Relaxed point defects in TeSn2Se (R3m)

Each is one defect in a periodic cell, named by the atoms that it adds and removes. Nearby atoms may have rearranged, and its site needn't be the most stable one. Unless it was free, the lattice is the bulk crystal's, which may come from another functional.

One Se vacancy (Se11Sn24Te12, charge +2), loosely relaxed in r2SCAN+rVV10:
47
Lattice="-8.7031 2.5124 -7.1814 -2.1758 -8.7933 -7.1814 -10.8789 1.2562 7.1814" pbc="T T T"
Se -10.827 -3.724 -10.827
Sn -10.924 -6.307 -9.263
Sn -6.593 -6.299 -9.255
Sn -8.751 -2.568 -9.261
Sn -13.075 -2.531 -9.305
Te -13.036 -4.994 -7.299
Te -8.681 -5.012 -7.258
Te -17.355 -4.978 -7.238
Te -10.858 -1.32 -7.115
Sn -8.805 -7.599 -5.455
Sn -19.638 -3.808 -5.46
Sn -10.99 -3.823 -5.465
Sn -4.375 -7.567 -5.421
Sn -15.281 -3.801 -5.43
Sn -6.645 -3.832 -5.385
Sn -13.085 -0.021 -5.364
Sn -8.738 -0.003 -5.416
Se -8.597 -2.469 -3.658
Se -4.276 -2.461 -3.679
Se -10.9 1.251 -3.677
Se -15.215 -6.253 -3.601
Se -6.448 -6.203 -3.649
Se -17.328 -2.463 -3.621
Se -13.017 -2.472 -3.644
Se -15.182 1.276 -3.637
Se -6.463 1.289 -3.649
Sn -2.197 -1.271 -2.161
Sn -13.139 -5.047 -2.075
Sn -15.266 -1.278 -2.104
Sn -10.922 -1.306 -2.085
Sn -6.55 -1.265 -2.126
Sn -17.462 2.453 -2.079
Sn -13.118 2.497 -2.086
Sn -8.636 -4.988 -1.988
Te -15.102 -3.778 -0.172
Te -6.599 -3.801 -0.178
Te -17.351 0.122 -0.166
Te -13.044 -7.521 -0.057
Te -10.822 -3.744 -0.055
Te -8.669 0.007 -0.117
Te -12.924 0.076 0.003
Te -4.406 0.058 0.068
Sn -13.085 -2.555 1.745
Sn -8.755 -2.541 1.752
Sn -15.278 1.247 1.752
Sn -10.842 1.272 1.762
Se -10.86 -1.253 3.578

One Se vacancy (Se11Sn24Te12, charge -2), relaxed in r2SCAN+rVV10:
47
Lattice="-8.7031 2.5124 -7.1814 -2.1758 -8.7933 -7.1814 -10.8789 1.2562 7.1814" pbc="T T T"
Se -10.784 -3.735 -10.831
Sn -10.884 -6.298 -9.23
Sn -8.737 -2.521 -9.243
Sn -13.045 -2.406 -9.243
Sn -6.565 -6.231 -9.103
Te -17.427 -5.067 -7.315
Te -13.048 -4.955 -7.258
Te -10.921 -1.308 -7.328
Te -8.716 -5.04 -7.226
Sn -13.104 -0.067 -5.56
Sn -4.334 -7.598 -5.535
Sn -6.561 -3.76 -5.492
Sn -19.611 -3.771 -5.383
Sn -15.294 -3.684 -5.351
Sn -8.699 -0.003 -5.398
Sn -8.69 -7.508 -5.07
Sn -11.187 -4.116 -5.1
Se -13.187 -2.508 -3.759
Se -6.597 -6.297 -3.669
Se -15.18 -6.227 -3.713
Se -17.437 -2.537 -3.74
Se -4.323 -2.489 -3.676
Se -8.655 -2.4 -3.681
Se -6.62 1.266 -3.712
Se -15.079 1.276 -3.622
Se -10.839 1.293 -3.635
Sn -13.01 -5.074 -2.414
Sn -8.931 -5.483 -2.31
Sn -17.1 2.803 -2.28
Sn -6.635 -1.272 -2.105
Sn -2.15 -1.298 -1.958
Sn -10.734 -1.231 -1.977
Sn -12.997 2.441 -2.044
Sn -15.184 -1.224 -1.887
Te -13.033 -7.496 -0.148
Te -15.254 -3.76 -0.144
Te -10.838 -3.751 -0.069
Te -6.543 -3.76 -0.145
Te -13.052 -0.002 -0.092
Te -8.746 0.009 -0.128
Te -4.321 0 -0.083
Te -17.36 0.058 -0.055
Sn -12.957 -2.485 1.845
Sn -8.843 -2.537 1.755
Sn -15.263 1.143 1.812
Sn -10.708 1.642 2.03
Se -10.927 -1.339 3.45

One Se vacancy (Se11Sn24Te12, charge -3, atomic moments summing to 0.6 μB), loosely relaxed in r2SCAN+rVV10:
47
Lattice="-8.7031 2.5124 -7.1814 -2.1758 -8.7933 -7.1814 -10.8789 1.2562 7.1814" pbc="T T T"
Se -10.789 -3.719 -10.813
Sn -10.853 -6.266 -9.191
Sn -6.459 -6.282 -9.179
Sn -13.058 -2.466 -9.211
Sn -8.709 -2.47 -9.212
Te -17.359 -4.973 -7.257
Te -8.658 -4.992 -7.25
Te -10.83 -1.208 -7.332
Te -13.001 -4.98 -7.245
Sn -19.529 -3.748 -5.373
Sn -13.107 -0.031 -5.414
Sn -4.425 -7.513 -5.349
Sn -8.666 -7.438 -5.261
Sn -10.819 -3.803 -5.313
Sn -6.477 -3.755 -5.326
Sn -15.206 -3.737 -5.347
Sn -8.679 -0.04 -5.319
Se -6.475 -6.328 -3.7
Se -15.125 -6.215 -3.654
Se -17.382 -2.497 -3.711
Se -4.363 -2.519 -3.657
Se -13.063 -2.428 -3.667
Se -8.687 -2.421 -3.67
Se -6.499 1.286 -3.652
Sn -10.744 -6.199 -3.609
Se -15.107 1.243 -3.638
Se -10.841 1.284 -3.583
Sn -6.537 -1.296 -2.072
Sn -12.971 -5.045 -2.034
Sn -15.133 -1.201 -1.979
Sn -10.793 -1.23 -1.991
Sn -2.135 -1.236 -1.997
Sn -13.021 2.542 -2.016
Sn -17.338 2.621 -1.987
Te -13.015 -7.517 -0.134
Te -10.792 -3.752 -0.057
Te -6.52 -3.755 -0.074
Te -13.021 0.024 -0.079
Te -8.666 0.02 -0.094
Te -4.271 0.023 -0.131
Te -15.223 -3.733 -0.016
Te -17.35 0.006 0.014
Sn -12.955 -2.519 1.791
Sn -8.718 -2.517 1.805
Sn -15.223 1.325 1.764
Sn -10.696 1.367 1.912
Se -10.82 -1.22 3.489

One Te vacancy (Se12Sn24Te11, charge +2), relaxed in r2SCAN+rVV10:
47
Lattice="-8.7031 2.5124 -7.1814 -2.1758 -8.7933 -7.1814 -10.8789 1.2562 7.1814" pbc="T T T"
Se -10.781 -3.72 -10.775
Sn -10.927 -6.312 -9.269
Sn -6.557 -6.302 -9.268
Sn -13.044 -2.538 -9.26
Sn -8.729 -2.534 -9.271
Te -17.367 -4.972 -7.298
Te -13.025 -5.001 -7.269
Te -8.646 -4.994 -7.215
Te -10.868 -1.223 -7.206
Sn -15.275 -3.801 -5.488
Sn -6.545 -3.787 -5.453
Sn -13.091 -0.027 -5.535
Sn -8.771 -7.562 -5.416
Sn -4.353 -7.598 -5.419
Sn -19.64 -3.808 -5.39
Sn -10.929 -3.827 -5.423
Sn -8.75 0.014 -5.418
Se -17.658 -2.655 -3.855
Se -6.246 -6.357 -3.815
Se -8.623 -2.239 -3.804
Se -10.853 -6.278 -3.682
Se -15.175 -6.23 -3.721
Se -10.87 1.273 -3.608
Se -6.441 1.318 -3.594
Se -13.034 -2.691 -3.471
Se -4.063 -2.355 -3.522
Se -15.376 1.368 -3.466
Sn -13.151 -5.083 -2.08
Sn -10.905 -1.273 -2.082
Sn -6.547 -1.241 -2.076
Sn -17.505 2.464 -2.076
Sn -13.078 2.493 -2.085
Sn -8.853 -5.111 -2.03
Sn -15.201 -1.245 -1.979
Sn -2.076 -1.203 -2.012
Te -10.807 -3.763 -0.122
Te -15.187 -3.749 -0.053
Te -6.473 -3.746 -0.145
Te -13.077 -0.017 -0.134
Te -8.662 0.008 -0.092
Te -17.372 0.023 -0.044
Te -4.304 -0.011 -0.026
Sn -8.746 -2.549 1.696
Sn -10.93 1.22 1.746
Sn -13.092 -2.548 1.784
Sn -15.278 1.237 1.781
Se -10.806 -1.243 3.456

One Te vacancy (Se12Sn24Te11, charge -2, atomic moments summing to 1.2 μB), relaxed in r2SCAN+rVV10:
47
Lattice="-8.7031 2.5124 -7.1814 -2.1758 -8.7933 -7.1814 -10.8789 1.2562 7.1814" pbc="T T T"
Se -10.871 -3.747 -10.805
Sn -10.99 -6.264 -9.249
Sn -6.616 -6.314 -9.206
Sn -13.159 -2.517 -9.248
Sn -8.836 -2.543 -9.225
Te -4.37 -5.066 -7.222
Te -17.408 -4.973 -7.229
Te -13.056 -4.981 -7.231
Te -8.722 -4.998 -7.236
Te -10.904 -1.21 -7.21
Sn -19.796 -3.792 -5.468
Sn -8.753 -7.557 -5.361
Sn -6.599 -3.754 -5.353
Sn -15.324 -3.741 -5.387
Sn -10.916 -3.72 -5.361
Sn -8.823 0.131 -5.416
Sn -13.13 0.036 -5.321
Se -10.859 -6.285 -3.667
Se -8.677 -2.473 -3.696
Se -4.378 -2.454 -3.657
Se -13.069 -2.436 -3.658
Se -15.227 -6.246 -3.612
Se -6.546 -6.198 -3.583
Se -17.435 -2.501 -3.619
Se -15.256 1.34 -3.601
Se -10.869 1.259 -3.623
Se -6.511 1.314 -3.648
Sn -8.709 -4.984 -2.087
Sn -10.952 -1.207 -2.103
Sn -13.131 2.555 -2.063
Sn -13.163 -5.144 -1.965
Sn -17.572 2.554 -1.982
Sn -15.295 -1.347 -1.92
Sn -6.473 -1.173 -1.941
Sn -2.24 -1.139 -1.94
Te -13.044 0.039 -0.054
Te -4.327 0.048 -0.071
Te -10.891 -3.723 0.021
Te -6.524 -3.72 -0.038
Te -17.405 0.028 -0.041
Te -8.694 0.04 -0.019
Sn -13.178 -2.553 1.734
Sn -8.809 -2.523 1.832
Sn -15.325 1.254 1.776
Sn -10.904 1.258 1.823
Se -10.845 -1.208 3.557
Sn -10.928 1.258 7.069

One Te vacancy (Se12Sn24Te11, charge -1, atomic moments summing to 0.6 μB), relaxed in r2SCAN+rVV10:
47
Lattice="-8.7031 2.5124 -7.1814 -2.1758 -8.7933 -7.1814 -10.8789 1.2562 7.1814" pbc="T T T"
Se -10.863 -3.752 -10.806
Sn -11.006 -6.279 -9.265
Sn -6.618 -6.336 -9.193
Sn -8.846 -2.553 -9.209
Sn -13.162 -2.514 -9.223
Te -17.391 -4.958 -7.235
Te -13.051 -4.977 -7.22
Te -8.721 -4.997 -7.223
Te -10.901 -1.193 -7.183
Sn -8.75 -7.569 -5.358
Sn -15.348 -3.759 -5.405
Sn -6.637 -3.775 -5.388
Sn -19.71 -3.724 -5.387
Sn -10.94 -3.711 -5.365
Sn -8.8 0.129 -5.393
Sn -13.124 0.036 -5.315
Se -10.869 -6.296 -3.666
Se -17.613 -2.599 -3.739
Se -8.629 -2.463 -3.676
Se -15.224 -6.277 -3.617
Se -6.525 -6.194 -3.584
Se -13.04 -2.418 -3.641
Se -4.299 -2.418 -3.616
Se -10.862 1.265 -3.632
Se -6.499 1.323 -3.637
Se -15.288 1.37 -3.55
Sn -8.688 -4.983 -2.109
Sn -10.931 -1.205 -2.119
Sn -13.142 2.569 -2.089
Sn -13.178 -5.144 -1.972
Sn -2.306 -1.183 -2.023
Sn -17.627 2.511 -2.012
Sn -6.474 -1.166 -1.903
Sn -15.221 -1.316 -1.849
Te -13.057 0.024 -0.093
Te -15.248 -3.798 -0.036
Te -10.877 -3.727 0.001
Te -6.526 -3.72 -0.028
Te -17.396 0.022 -0.045
Te -8.691 0.041 -0.011
Te -4.288 0.057 -0.043
Sn -13.154 -2.574 1.712
Sn -15.328 1.293 1.747
Sn -8.82 -2.533 1.791
Sn -10.874 1.288 1.844
Se -10.887 -1.188 3.564
Sn -10.961 1.246 7.078

One Te vacancy (Se12Sn24Te11, charge -3, atomic moments summing to 0.6 μB), loosely relaxed in r2SCAN+rVV10:
47
Lattice="-8.7031 2.5124 -7.1814 -2.1758 -8.7933 -7.1814 -10.8789 1.2562 7.1814" pbc="T T T"
Se -10.918 -3.734 -10.793
Sn -13.172 -2.519 -9.279
Sn -10.972 -6.253 -9.231
Sn -6.624 -6.332 -9.224
Sn -8.844 -2.565 -9.233
Te -8.742 -5.016 -7.28
Te -4.367 -5.068 -7.216
Te -17.397 -4.977 -7.209
Te -13.045 -4.979 -7.232
Te -10.897 -1.22 -7.224
Sn -19.864 -3.787 -5.49
Sn -8.85 0.131 -5.46
Sn -8.754 -7.562 -5.38
Sn -15.331 -3.752 -5.371
Sn -10.911 -3.73 -5.364
Sn -6.58 -3.732 -5.318
Sn -13.118 0.077 -5.313
Se -10.863 -6.275 -3.674
Se -8.674 -2.479 -3.7
Se -4.465 -2.514 -3.709
Se -15.204 -6.219 -3.621
Se -6.542 -6.203 -3.586
Se -17.361 -2.488 -3.583
Se -13.027 -2.433 -3.644
Se -10.888 1.244 -3.647
Se -15.231 1.343 -3.597
Se -6.498 1.276 -3.634
Sn -8.7 -4.98 -2.069
Sn -10.966 -1.204 -2.106
Sn -13.15 2.551 -2.066
Sn -6.473 -1.185 -1.954
Sn -13.136 -5.123 -1.94
Sn -15.309 -1.354 -1.947
Sn -2.114 -1.139 -1.908
Sn -17.659 2.567 -1.95
Sn -13.122 -7.498 -0.077
Te -17.403 0.036 -0.051
Te -4.319 0.036 -0.072
Te -10.889 -3.719 0.026
Te -6.54 -3.729 -0.034
Te -13.025 0.045 -0.048
Te -8.685 0.035 -0.008
Sn -13.211 -2.533 1.723
Sn -8.781 -2.531 1.839
Sn -15.322 1.238 1.783
Sn -10.904 1.283 1.822
Se -10.839 -1.203 3.565

One Sn vacancy (Se12Sn23Te12, charge -2), relaxed in r2SCAN+rVV10:
47
Lattice="-8.7031 2.5124 -7.1814 -2.1758 -8.7933 -7.1814 -10.8789 1.2562 7.1814" pbc="T T T"
Se -10.847 -3.701 -10.821
Sn -10.904 -6.302 -9.323
Sn -6.612 -6.319 -9.3
Sn -8.769 -2.575 -9.301
Sn -13.037 -2.547 -9.318
Te -17.432 -4.988 -7.254
Te -13.002 -4.991 -7.262
Te -8.664 -4.999 -7.259
Te -10.84 -1.222 -7.221
Sn -15.345 -3.819 -5.495
Sn -8.734 -7.582 -5.425
Sn -4.339 -7.615 -5.439
Sn -10.926 -3.777 -5.422
Sn -6.54 -3.777 -5.408
Sn -13.107 -0.038 -5.378
Sn -8.764 0.034 -5.44
Se -15.171 -6.273 -3.653
Se -6.453 -6.246 -3.664
Se -8.635 -2.469 -3.667
Se -4.293 -2.475 -3.732
Se -10.805 1.3 -3.651
Se -10.816 -6.242 -3.636
Se -17.407 -2.512 -3.647
Se -13 -2.502 -3.634
Se -15.197 1.297 -3.633
Se -6.444 1.25 -3.635
Sn -13.099 -5.088 -2.077
Sn -8.742 -5.056 -2.059
Sn -15.342 -1.324 -2.109
Sn -6.542 -1.232 -2.137
Sn -17.48 2.501 -2.075
Sn -10.91 -1.371 -2.022
Sn -2.078 -1.204 -1.977
Sn -13.165 2.54 -2.015
Te -12.99 -7.499 -0.087
Te -15.189 -3.754 -0.075
Te -10.868 -3.812 -0.078
Te -17.373 0.024 -0.077
Te -13.012 0.025 -0.071
Te -8.648 0.026 -0.079
Te -6.493 -3.748 -0.015
Te -4.301 0.015 -0.039
Sn -13.11 -2.556 1.748
Sn -8.797 -2.591 1.688
Sn -10.933 1.22 1.738
Sn -15.292 1.222 1.752
Se -10.84 -1.205 3.533

One interstitial Se atom (Se13Sn24Te12, charge -2), loosely relaxed in r2SCAN+rVV10:
49
Lattice="-8.7031 2.5124 -7.1814 -2.1758 -8.7933 -7.1814 -10.8789 1.2562 7.1814" pbc="T T T"
Se -10.814 -3.733 -10.858
Sn -10.913 -6.299 -9.227
Sn -6.548 -6.302 -9.232
Sn -8.728 -2.526 -9.228
Sn -12.948 -2.299 -9.149
Te -13.199 -5.034 -7.424
Te -8.824 -5.093 -7.346
Te -17.368 -4.988 -7.321
Te -10.812 -1.148 -7.238
Te -15.022 -1.133 -6.893
Sn -6.694 -3.929 -5.564
Sn -8.744 -7.709 -5.468
Sn -11.049 -3.728 -5.455
Sn -4.363 -7.56 -5.364
Sn -8.73 -0.004 -5.353
Sn -19.587 -3.767 -5.346
Sn -15.235 -3.755 -5.34
Sn -12.995 0.031 -5.18
Se -6.7 -6.689 -3.992
Se -9.17 -2.455 -3.938
Se -10.971 -6.336 -3.827
Se -15.175 -6.267 -3.703
Se -13.125 -2.569 -3.657
Se -15.298 1.227 -3.653
Se -6.478 1.304 -3.672
Se -17.364 -2.485 -3.63
Se -3.93 -2.277 -3.567
Se -10.764 1.33 -3.64
Se -6.601 -3.803 -2.86
Sn -8.904 -5.108 -2.24
Sn -10.932 -1.264 -2.066
Sn -1.995 -1.156 -2.061
Sn -13.086 2.486 -2.061
Sn -13.051 -5.049 -1.996
Sn -15.272 -1.282 -1.973
Sn -6.297 -1.266 -1.967
Sn -17.407 2.514 -1.982
Te -8.794 -0.112 -0.25
Te -15.187 -3.786 -0.078
Te -10.834 -3.746 -0.129
Te -17.406 0.025 -0.056
Te -13.12 -0.02 -0.081
Te -4.224 -0.002 -0.06
Te -12.912 -7.462 -0.016
Sn -10.883 1.248 1.687
Sn -12.979 -2.513 1.766
Sn -8.689 -2.529 1.843
Sn -15.206 1.316 1.753
Se -10.846 -1.211 3.464

One interstitial Se atom (Se13Sn24Te12, charge -1, atomic moments summing to 0.7 μB), loosely relaxed in r2SCAN+rVV10:
49
Lattice="-8.7031 2.5124 -7.1814 -2.1758 -8.7933 -7.1814 -10.8789 1.2562 7.1814" pbc="T T T"
Se -10.843 -3.733 -10.866
Sn -10.94 -6.317 -9.238
Sn -6.545 -6.302 -9.243
Sn -8.727 -2.525 -9.238
Sn -12.911 -2.322 -9.159
Te -13.171 -5.026 -7.394
Te -8.833 -5.1 -7.342
Te -17.368 -4.979 -7.305
Te -21.622 -4.954 -7.184
Te -10.828 -1.168 -7.246
Te -15.053 -1.147 -6.939
Sn -6.683 -3.912 -5.628
Sn -8.748 -7.693 -5.465
Sn -11.033 -3.733 -5.454
Sn -19.589 -3.771 -5.353
Sn -15.256 -3.753 -5.357
Sn -4.367 -7.561 -5.346
Sn -8.731 -0.003 -5.34
Sn -13.027 0.012 -5.208
Se -6.724 -6.668 -3.943
Se -9.156 -2.479 -3.894
Se -10.961 -6.329 -3.802
Se -15.166 -6.259 -3.686
Se -6.492 1.269 -3.679
Se -17.354 -2.482 -3.622
Se -13.117 -2.544 -3.642
Se -3.909 -2.263 -3.598
Se -15.275 1.223 -3.643
Se -10.808 1.301 -3.641
Se -6.559 -3.78 -2.916
Sn -8.87 -5.093 -2.219
Sn -10.935 -1.277 -2.078
Sn -1.998 -1.159 -2.064
Sn -13.098 2.487 -2.075
Sn -13.051 -5.041 -2.009
Sn -15.267 -1.278 -1.966
Sn -6.306 -1.232 -1.965
Sn -17.402 2.515 -2
Te -8.78 -0.099 -0.215
Te -15.203 -3.792 -0.068
Te -10.822 -3.75 -0.111
Te -17.418 0.018 -0.051
Te -13.095 -0.007 -0.092
Te -4.245 -0.005 -0.066
Sn -10.884 1.25 1.708
Sn -12.978 -2.497 1.765
Sn -8.7 -2.548 1.828
Sn -15.196 1.308 1.755
Se -10.838 -1.207 3.481

One interstitial Te atom (Se12Sn24Te13, charge -2), relaxed in r2SCAN+rVV10:
49
Lattice="-8.7031 2.5124 -7.1814 -2.1758 -8.7933 -7.1814 -10.8789 1.2562 7.1814" pbc="T T T"
Se -10.48 -3.457 -10.958
Sn -12.871 -4.282 -9.871
Sn -10.825 -6.543 -9.193
Sn -6.614 -6.284 -9.168
Sn -8.725 -2.398 -9.044
Te -17.195 -4.71 -7.514
Te -8.849 -5.017 -7.297
Te -11.012 -1.232 -7.227
Te -13.098 -4.897 -6.879
Te -15.414 -1.043 -6.714
Sn -4.443 -7.664 -5.617
Sn -9.064 -7.654 -5.511
Sn -19.515 -3.701 -5.459
Sn -8.862 -0.065 -5.509
Sn -6.475 -3.931 -5.303
Sn -10.908 -3.724 -5.335
Sn -13.112 -0.011 -5.269
Sn -15.314 -3.639 -5.219
Se -7.072 -6.504 -4.251
Se -4.057 -1.831 -3.959
Se -8.603 -2.277 -3.754
Se -10.941 -6.235 -3.682
Se -10.797 1.133 -3.717
Se -13.159 -2.493 -3.645
Se -6.492 1.354 -3.603
Se -15.196 1.369 -3.505
Se -15.134 -6.194 -3.447
Se -17.498 -2.392 -3.435
Te -5.393 -4.287 -2.442
Sn -8.347 -4.993 -2.245
Sn -10.85 -1.29 -2.178
Sn -6.448 -1.298 -2.247
Sn -13.018 -5.003 -2.052
Sn -13.09 2.5 -2.084
Sn -15.252 -1.229 -1.953
Sn -2.204 -1.137 -2.026
Sn -17.38 2.589 -1.951
Te -8.968 -0.13 -0.247
Te -13.009 0.183 -0.185
Te -12.963 -7.408 -0.001
Te -10.79 -3.69 -0.043
Te -4.484 0.001 -0.032
Te -17.304 0.144 -0.012
Te -15.155 -3.726 0.057
Sn -15.184 1.511 1.572
Sn -12.931 -2.404 1.723
Sn -10.892 1.307 1.889
Sn -8.915 -2.555 2.013
Se -10.942 -1.072 3.798

One interstitial Te atom (Se12Sn24Te13, charge -1, atomic moments summing to 0.6 μB), relaxed in r2SCAN+rVV10:
49
Lattice="-8.7031 2.5124 -7.1814 -2.1758 -8.7933 -7.1814 -10.8789 1.2562 7.1814" pbc="T T T"
Se -10.463 -3.396 -10.992
Sn -12.774 -4.267 -9.843
Sn -10.826 -6.596 -9.21
Sn -6.624 -6.269 -9.179
Sn -8.702 -2.381 -9.069
Te -17.204 -4.745 -7.477
Te -8.794 -4.97 -7.297
Te -11.011 -1.236 -7.234
Te -13.086 -4.888 -6.88
Te -15.357 -1.008 -6.68
Sn -8.992 -7.634 -5.553
Sn -4.461 -7.62 -5.612
Sn -19.531 -3.721 -5.477
Sn -8.856 -0.067 -5.513
Sn -6.552 -3.866 -5.34
Sn -10.913 -3.7 -5.341
Sn -15.308 -3.657 -5.244
Sn -13.042 0.019 -5.249
Se -7.05 -6.46 -4.232
Se -4.071 -1.972 -3.913
Se -10.915 -6.263 -3.695
Se -8.647 -2.302 -3.745
Se -10.751 1.133 -3.69
Se -13.085 -2.466 -3.632
Se -6.502 1.31 -3.593
Se -15.121 -6.211 -3.473
Se -15.177 1.41 -3.53
Se -17.477 -2.363 -3.449
Sn -8.541 -5.042 -2.264
Te -5.562 -4.405 -2.235
Sn -6.51 -1.329 -2.212
Sn -10.866 -1.278 -2.131
Sn -2.206 -1.162 -2.054
Sn -13.098 2.561 -2.097
Sn -13.043 -5.012 -2.042
Sn -15.267 -1.205 -1.985
Sn -17.369 2.6 -1.976
Te -8.917 -0.124 -0.195
Te -12.993 0.214 -0.198
Te -10.781 -3.702 -0.05
Te -4.444 -0.001 -0.065
Te -12.975 -7.412 0.004
Te -15.188 -3.71 0.032
Te -17.284 0.139 -0.012
Sn -15.164 1.433 1.635
Sn -12.985 -2.36 1.689
Sn -10.906 1.302 1.857
Sn -8.956 -2.54 1.983
Se -10.9 -1.092 3.733

One interstitial Te atom (Se12Sn24Te13, charge -3, atomic moments summing to 0.6 μB), relaxed in r2SCAN+rVV10:
49
Lattice="-8.7031 2.5124 -7.1814 -2.1758 -8.7933 -7.1814 -10.8789 1.2562 7.1814" pbc="T T T"
Se -10.451 -3.458 -10.938
Sn -12.939 -4.322 -10.042
Sn -10.853 -6.513 -9.179
Sn -6.623 -6.295 -9.147
Sn -8.714 -2.384 -9.033
Te -17.168 -4.734 -7.539
Te -8.865 -5.006 -7.296
Te -11.021 -1.226 -7.225
Te -13.068 -4.893 -6.909
Te -15.444 -1.068 -6.725
Sn -4.432 -7.672 -5.695
Sn -19.494 -3.689 -5.452
Sn -8.862 -0.08 -5.504
Sn -6.465 -3.927 -5.261
Sn -10.922 -3.716 -5.295
Sn -13.138 -0.01 -5.287
Sn -15.284 -3.68 -5.235
Se -7.078 -6.517 -4.267
Se -4.06 -1.842 -3.953
Se -8.649 -2.3 -3.778
Se -13.162 -2.486 -3.651
Se -10.803 1.126 -3.734
Se -10.928 -6.199 -3.644
Se -6.506 1.347 -3.574
Se -15.136 -6.193 -3.465
Se -15.277 1.34 -3.535
Se -17.47 -2.376 -3.403
Te -5.381 -4.311 -2.433
Sn -8.356 -5.007 -2.245
Sn -10.858 -1.29 -2.182
Sn -6.461 -1.304 -2.207
Sn -13.024 2.493 -2.096
Sn -12.975 -4.977 -1.997
Sn -2.218 -1.124 -2.028
Sn -17.37 2.587 -1.954
Sn -15.263 -1.207 -1.944
Te -8.967 -0.141 -0.26
Te -12.983 0.199 -0.157
Te -10.791 -3.697 -0.061
Te -4.595 -0.034 -0.086
Te -12.915 -7.396 0.011
Te -17.281 0.161 0.007
Te -15.16 -3.721 0.067
Sn -15.145 1.537 1.623
Sn -12.908 -2.408 1.727
Sn -6.904 1.132 1.656
Sn -10.902 1.349 1.894
Sn -8.847 -2.52 2.081
Se -10.956 -1.065 3.804

One interstitial Sn atom (Se12Sn25Te12, charge +4), loosely relaxed in r2SCAN+rVV10:
49
Lattice="-8.7031 2.5124 -7.1814 -2.1758 -8.7933 -7.1814 -10.8789 1.2562 7.1814" pbc="T T T"
Se -10.789 -3.793 -10.771
Sn -11.053 -6.396 -9.208
Sn -6.572 -6.237 -9.179
Sn -13.084 -2.603 -9.187
Sn -8.648 -2.565 -9.143
Te -17.378 -4.96 -7.362
Te -8.787 -5.066 -7.288
Te -10.87 -1.266 -7.259
Te -13.091 -5.077 -7.219
Sn -8.811 -7.621 -5.464
Sn -4.396 -7.576 -5.476
Sn -6.814 -3.901 -5.457
Sn -19.666 -3.846 -5.46
Sn -11.009 -3.818 -5.459
Sn -13.089 -0.026 -5.504
Sn -8.759 -0.026 -5.459
Sn -15.249 -3.759 -5.389
Se -15.298 -6.271 -3.663
Se -10.842 -6.27 -3.689
Se -6.493 -6.184 -3.735
Se -17.419 -2.521 -3.685
Se -13.02 -2.514 -3.722
Se -8.616 -2.49 -3.714
Se -15.207 1.311 -3.723
Se -10.822 1.286 -3.74
Se -6.513 1.304 -3.627
Se -4.528 -2.573 -3.299
Sn -15.291 -1.292 -2.281
Sn -8.645 -5.002 -2.168
Sn -10.9 -1.305 -2.192
Sn -13.125 2.571 -2.227
Sn -13.027 -5.02 -2.079
Sn -17.348 2.534 -2.059
Sn -2.241 -1.287 -2.032
Sn -6.657 -1.219 -2.012
Te -12.85 0.177 -0.398
Te -10.805 -3.765 -0.157
Te -15.195 -3.711 -0.173
Te -13.031 -7.524 -0.111
Te -6.548 -3.784 -0.084
Te -17.282 0.022 -0.116
Te -4.35 0.015 -0.075
Te -8.788 -0.009 -0.03
Sn -14.739 -1.117 1.27
Sn -8.689 -2.557 1.787
Sn -10.942 1.231 1.866
Sn -15.301 1.746 1.947
Sn -12.55 -2.869 2.016
Se -10.906 -1.32 3.508

One interstitial Sn atom (Se12Sn25Te12, charge +2), loosely relaxed in r2SCAN+rVV10:
49
Lattice="-8.7031 2.5124 -7.1814 -2.1758 -8.7933 -7.1814 -10.8789 1.2562 7.1814" pbc="T T T"
Se -10.796 -3.736 -10.901
Sn -6.558 -6.296 -9.269
Sn -8.733 -2.537 -9.264
Sn -13.123 -2.572 -9.228
Sn -10.886 -6.28 -9.146
Te -8.787 -5.067 -7.284
Te -17.307 -4.927 -7.311
Te -10.85 -1.27 -7.253
Te -13.054 -5.067 -7.228
Sn -4.403 -7.573 -5.392
Sn -8.793 -7.538 -5.387
Sn -10.925 -3.848 -5.392
Sn -6.583 -3.802 -5.417
Sn -15.255 -3.727 -5.357
Sn -8.764 -0.023 -5.394
Sn -19.472 -3.711 -5.34
Sn -13.052 0.001 -5.325
Se -10.95 -6.324 -3.74
Se -6.485 -6.22 -3.739
Se -17.452 -2.533 -3.74
Se -13.027 -2.476 -3.705
Se -8.622 -2.494 -3.737
Se -15.185 1.273 -3.711
Se -10.894 1.253 -3.742
Se -6.452 1.307 -3.72
Se -15.166 -5.986 -3.566
Se -4.702 -2.72 -3.553
Sn -13.077 -4.979 -2.07
Sn -8.566 -4.949 -2.077
Sn -6.608 -1.287 -2.056
Sn -15.177 -1.23 -2.068
Sn -10.899 -1.245 -2.119
Sn -17.375 2.471 -2.068
Sn -13.058 2.494 -2.125
Sn -2.101 -1.202 -1.546
Te -13.056 0.008 -0.439
Te -6.498 -3.749 -0.184
Te -13.001 -7.501 -0.128
Te -15.191 -3.751 -0.085
Te -10.755 -3.728 -0.129
Te -17.378 0.016 -0.083
Te -4.35 0.032 -0.068
Te -8.74 0.026 -0.048
Sn -12.974 -2.9 1.573
Sn -15.528 1.514 1.569
Sn -8.681 -2.544 1.828
Sn -10.755 1.324 1.789
Sn -13.368 -0.189 2.677
Se -10.583 -1.346 3.613
